Relaxed surfaces of Pd9Rh2Pt4Te30Cs2 (P-31m)

Miller indices refer to the conventional cell with roughly a = 7.0 Å, c = 29.4 Å. A slab's termination, or an adsorbate's site, needn't be the most stable one. Unless it was free, the lattice is the bulk crystal's, which may come from another functional.

A (0001) slab with OH added as an adsorbate (2 Cs, 1 H, 1 O, 9 Pd, 4 Pt, 2 Rh and 30 Te atoms), relaxed in r2SCAN with the first 25 atoms held:
49
Lattice="6.9953 0 0 -3.4976 6.0581 0 0 0 45.7977" pbc="T T F"
Cs 3.498 2.019 6.928
Te -1.106 1.995 9.632
Te 2.323 4.103 9.632
Te -1.217 6.019 9.632
Rh 0 0 11.019
Pt 3.498 2.019 10.954
Pt 0 4.039 11.005
Te 4.685 0.014 12.341
Te 1.167 1.994 12.341
Te 4.641 4.051 12.341
Te 2.326 0 14.998
Te -1.163 2.014 14.998
Te 2.335 4.044 14.998
Pd 0 0 16.367
Pd 3.498 2.019 16.362
Pd 0 4.039 16.361
Te 1.166 2.021 17.758
Te -2.331 4.038 17.758
Te 1.165 6.057 17.758
Te 2.333 0.001 20.259
Te 5.828 2.02 20.259
Te 2.332 4.037 20.259
Pd 0 0 21.649
Pd 3.498 2.019 21.649
Pd 0 4.039 21.648
Te 4.66 0.005 23.031
Te 4.664 4.033 23.032
Te 1.154 2.02 23.058
Te 2.357 0.005 25.536
Te -1.123 2.014 25.499
Te 2.356 4.022 25.541
Pd 3.519 2.014 26.917
Pd 0.016 4.031 26.916
Pd -3.481 6.055 26.915
Te 4.675 0.001 28.264
Te 1.144 2.01 28.326
Te -2.324 4.029 28.264
Te -0.947 1.99 30.865
Te 2.434 4.044 30.953
Te -1.098 6.047 30.95
Pt 3.594 2.006 32.201
Pt 0.093 4.01 32.298
Rh -3.397 6.055 32.273
Te 4.768 0.024 33.581
Te -2.301 4.015 33.596
Te 1.24 1.966 33.716
H 6.321 1.097 35.536
O -0.026 1.776 35.767
Cs -0.164 4.368 36.563

A (0001) slab with O2H added as an adsorbate (2 Cs, 1 H, 2 O, 9 Pd, 4 Pt, 2 Rh and 30 Te atoms), relaxed in r2SCAN with the first 25 atoms held:
50
Lattice="6.9953 0 0 -3.4976 6.0581 0 0 0 45.7977" pbc="T T F"
Cs 3.498 2.019 6.928
Te -1.106 1.995 9.632
Te 2.323 4.103 9.632
Te -1.217 6.019 9.632
Rh 0 0 11.019
Pt 3.498 2.019 10.954
Pt 0 4.039 11.005
Te 4.685 0.014 12.341
Te 1.167 1.994 12.341
Te 4.641 4.051 12.341
Te 2.326 0 14.998
Te -1.163 2.014 14.998
Te 2.335 4.044 14.998
Pd 0 0 16.367
Pd 3.498 2.019 16.362
Pd 0 4.039 16.361
Te 1.166 2.021 17.758
Te -2.331 4.038 17.758
Te 1.165 6.057 17.758
Te 2.333 0.001 20.259
Te 5.828 2.02 20.259
Te 2.332 4.037 20.259
Pd 0 0 21.649
Pd 3.498 2.019 21.649
Pd 0 4.039 21.648
Te 1.165 2.024 23.038
Te 1.163 6.053 23.036
Te 4.653 4.037 23.053
Te 2.361 4.053 25.518
Te 2.352 0.009 25.551
Te -1.149 2.045 25.552
Pd 0.011 0.012 26.926
Pd 3.509 2.037 26.929
Pd 0.015 4.054 26.933
Te 4.674 0.012 28.278
Te 1.172 2.036 28.281
Te 4.641 4.055 28.323
Te 2.398 0.009 30.95
Te -1.056 2.025 30.943
Te 2.505 4.081 30.864
Pt 0.088 4.054 32.235
Rh 0.092 0.009 32.26
Pt 3.587 2.049 32.265
Te 4.763 0.03 33.576
Te 1.226 2.012 33.602
Te -2.293 4.075 33.674
O 2.99 4.024 35.532
H 3.207 5.91 35.738
O 3.306 5.179 36.371
Cs 0.397 4.162 36.589

A (0001) slab (2 Cs, 9 Pd, 4 Pt, 2 Rh and 30 Te atoms), relaxed in r2SCAN with the first 25 atoms held:
47
Lattice="6.9953 0 0 -3.4976 6.0581 0 0 0 45.7977" pbc="T T F"
Cs 3.498 2.019 6.928
Te -1.106 1.995 9.632
Te 2.323 4.103 9.632
Te -1.217 6.019 9.632
Rh 0 0 11.019
Pt 3.498 2.019 10.954
Pt 0 4.039 11.005
Te 4.685 0.014 12.341
Te 1.167 1.994 12.341
Te 4.641 4.051 12.341
Te 2.326 0 14.998
Te -1.163 2.014 14.998
Te 2.335 4.044 14.998
Pd 0 0 16.367
Pd 3.498 2.019 16.362
Pd 0 4.039 16.361
Te 1.166 2.021 17.758
Te -2.331 4.038 17.758
Te 1.165 6.057 17.758
Te 2.333 0.001 20.259
Te 5.828 2.02 20.259
Te 2.332 4.037 20.259
Pd 0 0 21.649
Pd 3.498 2.019 21.649
Pd 0 4.039 21.648
Te 4.661 0 23.045
Te 1.165 2.02 23.044
Te -2.331 4.037 23.044
Te 2.335 0 25.491
Te -1.163 2.02 25.492
Te 2.335 4.038 25.49
Pd 3.5 2.019 26.89
Pd 0.002 4.038 26.89
Pd -3.495 6.057 26.885
Te 4.672 -0.001 28.254
Te 1.165 2.013 28.254
Te 4.66 4.043 28.253
Te -1.148 2.007 30.912
Te 2.324 4.065 30.91
Te -1.194 6.042 30.911
Pt 3.492 2.018 32.244
Rh 3.491 6.057 32.23
Pt -0.006 4.038 32.3
Te 4.71 0.041 33.622
Te 1.17 1.951 33.62
Te 4.591 4.063 33.616
Cs -0.03 4.031 36.326
